Relaxed structures from a DFT study of P on Ge's site next to a vacancy of Si in SiGe (F-43m); an ordered alloy

They can include metastable forms, forms that only their symmetry keeps from distorting, and reference structures, such as a clean host or a free molecule. Many lattices were held, and may come from another functional. Learned potentials proposed many of the starting structures, and made any amorphous part.

A supercell with the defect (107 Ge, 1 P and 107 Si atoms, charge +1), relaxed in r2SCAN:
215
Lattice="-0.0001 0 -16.6403 16.6402 0 0.0001 0 -16.6402 0" pbc="T T T"
Ge 5.546 -16.637 -16.637
Ge 13.815 -13.907 -16.638
Ge 8.294 -13.841 -16.608
Ge 5.544 -11.09 -16.638
Ge 11.091 -11.093 -16.637
Ge 16.623 -11.107 -16.637
Ge 5.56 -5.53 -16.637
Ge 8.357 -2.72 -16.637
Ge 0.005 -0.003 -16.638
Si 12.489 -4.059 -15.373
Si 15.171 -1.389 -15.358
Si 12.348 -15.288 -15.296
Si 4.151 -12.473 -15.252
Si 15.226 -12.507 -15.257
Si 1.376 -9.707 -15.256
Si 6.928 -9.697 -15.253
Si 12.479 -9.707 -15.255
Si 4.161 -6.923 -15.256
Si 9.709 -6.931 -15.251
Si 15.246 -6.923 -15.264
Si 1.377 -4.152 -15.263
Si 6.959 -4.132 -15.256
Si 4.16 -1.385 -15.254
Si 9.739 -1.253 -15.294
Si 1.387 -15.254 -15.248
Si 6.908 -15.235 -15.24
Si 9.69 -12.456 -15.24
Ge 8.306 -16.608 -13.858
Ge 5.527 -13.856 -13.855
Ge 11.063 -13.854 -13.859
Ge 16.633 -13.87 -13.87
Ge 2.766 -11.09 -13.868
Ge 8.311 -11.073 -13.855
Ge 13.863 -11.097 -13.869
Ge 5.543 -8.313 -13.868
Ge 11.096 -8.316 -13.867
Ge 16.634 -8.315 -13.871
Ge 2.769 -5.541 -13.871
Ge 8.324 -5.539 -13.87
Ge 13.854 -5.488 -13.932
Ge 5.55 -2.769 -13.868
Ge 16.59 -2.76 -13.924
Ge 11.103 -2.716 -13.932
Ge 2.77 -0.003 -13.865
Ge 13.812 -0.008 -13.931
Si 4.151 -15.255 -12.473
Si 15.221 -15.264 -12.52
Si 9.693 -15.239 -12.462
Si 1.38 -12.48 -12.481
Si 6.929 -12.475 -12.474
Si 12.478 -12.48 -12.482
Si 4.158 -9.704 -12.481
Si 9.709 -9.697 -12.474
Si 15.252 -9.706 -12.486
Si 1.385 -6.931 -12.487
Si 6.934 -6.926 -12.481
Si 12.483 -6.9 -12.515
Si 4.16 -4.157 -12.486
Si 9.719 -4.126 -12.521
Si 15.243 -4.149 -12.505
Si 1.357 -1.388 -12.51
Si 6.934 -1.384 -12.482
Si 12.476 -1.381 -12.489
Ge 5.547 -16.637 -11.09
Ge 11.091 -16.637 -11.096
Ge 2.766 -13.867 -11.09
Ge 8.311 -13.858 -11.077
Ge 13.862 -13.874 -11.102
Ge 5.543 -11.09 -11.091
Ge 11.09 -11.093 -11.091
Ge 16.636 -11.093 -11.094
Ge 2.771 -8.318 -11.097
Ge 8.32 -8.313 -11.091
Ge 13.862 -8.309 -11.113
Ge 5.546 -5.542 -11.094
Ge 11.096 -5.526 -11.118
Ge 16.635 -5.542 -11.108
Ge 2.764 -2.768 -11.11
Ge 8.328 -2.768 -11.103
Ge 13.864 -2.771 -11.101
Ge 16.619 -0.001 -11.116
Si 1.373 -15.259 -9.714
Si 6.93 -15.254 -9.698
Si 12.478 -15.254 -9.707
Si 4.157 -12.481 -9.704
Si 9.707 -12.476 -9.698
Si 15.25 -12.488 -9.712
Si 1.386 -9.708 -9.709
Si 6.935 -9.704 -9.704
Si 12.483 -9.703 -9.71
Si 4.161 -6.933 -9.709
Si 9.713 -6.919 -9.716
Si 15.255 -6.936 -9.721
Si 1.389 -4.16 -9.721
Si 6.942 -4.156 -9.713
Si 12.481 -4.157 -9.713
Si 4.157 -1.389 -9.71
Si 9.708 -1.384 -9.707
Si 15.251 -1.387 -9.713
Ge 2.77 -16.638 -8.319
Ge 5.545 -13.866 -8.315
Ge 11.094 -13.87 -8.316
Ge 16.635 -13.87 -8.317
Ge 2.771 -11.095 -8.319
Ge 8.32 -11.091 -8.315
Ge 13.863 -11.108 -8.317
Ge 0 -8.322 -8.326
Ge 5.548 -8.317 -8.319
Ge 11.091 -8.317 -8.32
Ge 13.869 -5.552 -8.333
Ge 2.775 -5.547 -8.326
Ge 8.323 -5.542 -8.319
Ge 0.006 -2.775 -8.333
Ge 5.56 -2.77 -8.319
Ge 11.098 -2.772 -8.323
Ge 8.324 0 -8.315
Ge 13.866 -0.004 -8.322
Si 15.271 -4.177 -6.957
Si 4.164 -15.258 -6.925
Si 9.709 -15.255 -6.926
Si 15.246 -15.265 -6.923
Si 1.385 -12.487 -6.932
Si 6.934 -12.481 -6.927
Si 12.479 -12.504 -6.911
Si 4.162 -9.709 -6.932
Si 9.712 -9.711 -6.925
Si 15.254 -9.718 -6.943
Si 1.392 -6.938 -6.94
Si 6.94 -6.931 -6.932
Si 12.493 -6.935 -6.936
Si 4.171 -4.161 -6.944
Si 9.717 -4.152 -6.924
Si 1.388 -1.399 -6.935
Si 6.953 -1.385 -6.915
Si 12.485 -1.391 -6.931
Ge 13.869 -8.334 -5.555
Ge 0.008 -5.555 -5.555
Ge 2.789 -2.776 -5.555
Ge 13.889 -2.793 -5.576
Ge 2.772 -13.87 -5.544
Ge 8.323 -13.869 -5.54
Ge 13.864 -13.909 -5.503
Ge -0.001 -11.1 -5.548
Ge 5.548 -11.094 -5.543
Ge 11.093 -11.112 -5.53
Ge 2.777 -8.324 -5.549
Ge 8.324 -8.319 -5.544
Ge 11.093 -5.551 -5.547
Ge 5.552 -5.547 -5.548
Ge 8.353 -2.774 -5.511
Ge 0.003 -0.001 -5.545
Ge 5.564 0.001 -5.531
Ge 11.1 -0.006 -5.539
Si 1.383 -15.263 -4.152
Si 4.162 -12.486 -4.157
Si 15.247 -12.49 -4.152
Si 1.389 -9.714 -4.16
Si 6.94 -9.709 -4.157
Si 12.481 -9.711 -4.161
Si 15.272 -6.961 -4.18
Si 4.168 -6.937 -4.16
Si 9.717 -6.93 -4.152
Si 1.418 -4.179 -4.181
Si 6.941 -4.154 -4.152
Si 12.537 -4.181 -4.163
Si 4.164 -1.387 -4.161
Si 15.276 -1.442 -4.159
Si 6.962 -15.259 -4.134
Si 12.479 -15.337 -4.075
Si 9.713 -12.51 -4.134
Si 9.775 -1.381 -4.089
Ge 5.551 -13.87 -2.771
Ge 16.622 -13.886 -2.775
Ge 2.771 -11.102 -2.774
Ge 8.324 -11.099 -2.77
Ge 13.865 -11.096 -2.77
Ge 0.006 -8.33 -2.774
Ge 5.555 -8.319 -2.775
Ge 11.098 -8.324 -2.772
Ge 2.785 -5.554 -2.774
Ge 13.904 -5.585 -2.788
Ge 8.336 -5.532 -2.777
Ge 0.043 -2.812 -2.791
Ge 5.549 -2.771 -2.77
Ge 2.777 -0.003 -2.772
Ge 8.362 -16.636 -2.719
Ge 11.092 -13.911 -2.718
Ge 11.192 -2.811 -2.749
Ge 13.894 -0.137 -2.717
Si 4.161 -15.254 -1.387
Si 15.224 -15.296 -1.362
Si 1.375 -12.492 -1.376
Si 6.928 -12.475 -1.386
Si 12.477 -12.481 -1.384
Si 4.158 -9.705 -1.381
Si 9.708 -9.708 -1.387
Si 15.253 -9.71 -1.388
Si 1.386 -6.932 -1.394
Si 6.944 -6.922 -1.376
Si 12.486 -6.934 -1.393
Si 4.163 -4.159 -1.387
Si 15.257 -4.159 -1.412
Si 9.744 -4.132 -1.362
Si 1.389 -1.392 -1.393
Si 6.934 -1.383 -1.385
Si 9.721 -15.267 -1.257
Ge 13.768 -2.645 -0.295
P 11.085 -16.635 -0.036
Ge 2.773 -13.871 0.001
Ge 2.77 -8.317 0
Ge 8.325 -8.318 0
Ge 13.866 -8.323 -0.002
Ge 0 -5.546 -0.005
Ge 11.1 -5.548 0
Ge 2.777 -2.772 -0.002
